Relaxed structures from a DFT study of the aqueous equilibrium [Au(H2O)2]⁺ + I⁻ ⇌ [AuI(H2O)] + H2O

They can include metastable forms and fragments. Learned potentials proposed many of the starting structures.

A dissolved species (1 Au, 2 H, 1 I and 1 O atoms, singlet), relaxed in B3LYP-D4 in a continuum of water:
5
pbc="F F F"
Au 0.135 -0.557 -0.751
I 0.905 -2.039 -2.701
O -0.56 0.681 0.876
H -0.284 0.332 1.743
H -0.196 1.583 0.833

A dissolved species with 12 outer waters (1 Au, 26 H, 1 I and 13 O atoms, singlet), relaxed in B3LYP-D4 in a continuum of water:
41
pbc="F F F"
Au -0.696 1.851 -2.649
I 0.708 1.744 -4.809
O -1.866 1.943 -0.874
H -1.889 1.03 -0.466
H -1.371 2.488 -0.199
O -2.68 -2.737 0.979
H -2.157 -3.262 0.331
H -3.613 -2.785 0.672
O -0.966 -3.984 -0.846
H -0.533 -3.169 -1.194
H -1.401 -4.385 -1.614
O 2.087 -0.281 3.777
H 2.748 -0.607 3.116
H 2.563 0.374 4.31
O -1.522 -0.392 0.305
H -2.008 -1.192 0.637
H -0.864 -0.12 0.986
O 1.486 4.168 -0.881
H 0.931 4.385 -1.647
H 0.851 3.832 -0.205
O 3.004 2.063 -1.797
H 2.65 1.915 -2.69
H 2.473 2.826 -1.454
O -0.307 3.136 0.941
H -0.657 3.676 1.665
H 0.043 2.299 1.353
O 0.154 -1.518 -1.511
H -0.036 -1.186 -2.402
H -0.498 -1.057 -0.918
O 2.234 -0.097 -0.308
H 2.517 0.666 -0.874
H 1.588 -0.619 -0.837
O -5.364 -2.788 0.204
H -5.53 -2.207 -0.556
H -5.656 -3.664 -0.096
O 0.561 0.717 1.699
H 1.198 0.472 0.98
H 1.012 0.442 2.532
O 3.744 -1.105 1.743
H 3.239 -0.807 0.947
H 3.823 -2.066 1.651
